Relaxed structures from a DFT study of a free-standing (100) film of 6 cation layers cut from antipolar orthorhombic (Pbca) HfO2; indexed on a 10.0 × 5.2 × 5.0 Å cell, with 2 H2O taken up on each face per 26 Å² cell

They can include metastable forms, forms that only their symmetry keeps from distorting, and reference structures, such as a clean host or a free molecule. Many lattices were held, and may come from another functional. Learned potentials proposed many of the starting structures, and made any amorphous part.

A film (8 H, 12 Hf and 28 O atoms), relaxed in r2SCAN+rVV10:
48
Lattice="5.0416 0 0 0 5.2154 0 0 0 30.4" pbc="T T F"
H 2.354 1.015 7.005
H 4.876 1.595 7.005
O 1.488 0.64 7.249
O 4.009 1.968 7.25
H 1.684 3.048 7.276
H 4.203 4.781 7.278
O 1.826 3.236 8.208
O 4.347 4.59 8.209
Hf 3.761 2.752 9.065
Hf 1.24 5.073 9.065
O 2.541 1.232 9.985
O 0.021 1.378 9.985
O 5.038 3.872 10.434
O 2.518 3.953 10.434
Hf 3.814 0.17 11.363
Hf 1.293 2.44 11.363
O 0.656 0.653 12.3
O 3.177 1.957 12.301
O 0.651 3.261 13.11
O 3.172 4.564 13.109
Hf 3.808 2.788 14.049
Hf 1.287 5.037 14.049
O 5.03 1.245 14.969
O 2.509 1.365 14.969
O 2.533 3.853 15.431
O 0.013 3.973 15.431
Hf 3.756 0.181 16.351
Hf 1.235 2.429 16.351
O 1.871 0.654 17.29
O 4.391 1.957 17.29
O 1.865 3.261 18.099
O 4.386 4.565 18.099
Hf 3.749 2.778 19.037
Hf 1.228 5.048 19.036
O 0.004 1.347 19.966
O 2.524 1.265 19.966
O 5.021 3.84 20.414
O 2.501 3.986 20.414
Hf 3.801 0.145 21.335
Hf 1.281 2.466 21.335
O 0.694 0.629 22.191
O 3.215 1.982 22.191
H 0.837 0.44 23.123
H 3.36 2.176 23.122
O 3.553 4.576 23.15
O 1.033 3.25 23.15
H 0.167 3.624 23.395
H 2.687 4.204 23.395

A film (8 H, 12 Hf and 28 O atoms), relaxed in r2SCAN+rVV10:
48
Lattice="5.0416 0 0 0 5.2154 0 0 0 30.5" pbc="T T F"
H 2.366 1.009 7.005
H 4.887 1.588 7.005
O 4.021 1.962 7.25
O 1.499 0.637 7.25
H 1.693 3.036 7.278
H 4.215 4.774 7.277
O 1.839 3.23 8.208
O 4.359 4.583 8.208
Hf 3.772 2.746 9.065
Hf 1.251 5.066 9.065
O 2.553 1.225 9.985
O 0.032 1.371 9.986
O 0.007 3.865 10.434
O 2.528 3.947 10.434
Hf 3.824 0.163 11.364
Hf 1.303 2.434 11.364
O 0.666 0.646 12.301
O 3.187 1.95 12.301
O 0.66 3.254 13.11
O 3.181 4.558 13.11
Hf 3.816 2.781 14.05
Hf 1.296 5.03 14.05
O 5.038 1.238 14.97
O 2.517 1.358 14.971
O 2.542 3.845 15.432
O 0.021 3.965 15.433
Hf 3.764 0.172 16.353
Hf 1.243 2.422 16.352
O 1.879 0.646 17.293
O 4.4 1.947 17.294
O 1.872 3.253 18.1
O 4.393 4.555 18.101
Hf 3.754 2.767 19.039
Hf 1.234 5.041 19.038
O 0.004 1.329 19.973
O 2.525 1.263 19.973
O 5.026 3.828 20.414
O 2.506 3.979 20.414
Hf 3.815 0.133 21.338
Hf 1.294 2.459 21.339
O 0.727 0.616 22.183
O 3.247 1.976 22.184
H 0.909 0.405 23.103
H 3.429 2.184 23.104
O 0.969 3.231 23.156
O 3.49 4.578 23.157
H 1.765 3.678 23.495
H 4.286 4.129 23.495

A film (8 H, 12 Hf and 28 O atoms), relaxed in r2SCAN+rVV10:
48
Lattice="5.0416 0 0 0 5.2154 0 0 0 30.6" pbc="T T F"
H 2.355 1.015 6.994
H 4.877 1.594 6.994
O 1.489 0.641 7.239
O 4.01 1.967 7.239
H 1.685 3.045 7.265
H 4.205 4.78 7.266
O 1.829 3.236 8.197
O 4.349 4.588 8.197
Hf 3.763 2.752 9.054
Hf 1.242 5.072 9.054
O 2.543 1.231 9.975
O 0.022 1.377 9.975
O 5.04 3.871 10.423
O 2.519 3.953 10.423
Hf 3.815 0.169 11.353
Hf 1.294 2.44 11.353
O 0.657 0.652 12.291
O 3.177 1.956 12.291
O 0.652 3.261 13.099
O 3.172 4.563 13.099
Hf 3.809 2.788 14.039
Hf 1.288 5.036 14.039
O 5.032 1.245 14.959
O 2.511 1.363 14.959
O 2.535 3.851 15.422
O 0.014 3.973 15.422
Hf 3.757 0.181 16.342
Hf 1.237 2.427 16.342
O 1.87 0.65 17.279
O 4.391 1.958 17.279
O 1.869 3.26 18.092
O 4.39 4.563 18.093
Hf 3.756 2.785 19.029
Hf 1.235 5.039 19.029
O 2.512 1.264 19.94
O 5.033 1.344 19.94
O 0.001 3.835 20.418
O 2.522 3.989 20.417
Hf 3.837 0.175 21.324
Hf 1.316 2.434 21.324
O 0.701 0.652 22.204
O 3.223 1.957 22.203
H 3.54 2.729 22.734
H 1.018 5.094 22.733
O 1.069 3.445 23.069
O 3.59 4.381 23.07
H 1.871 3.521 23.605
H 4.391 4.305 23.606
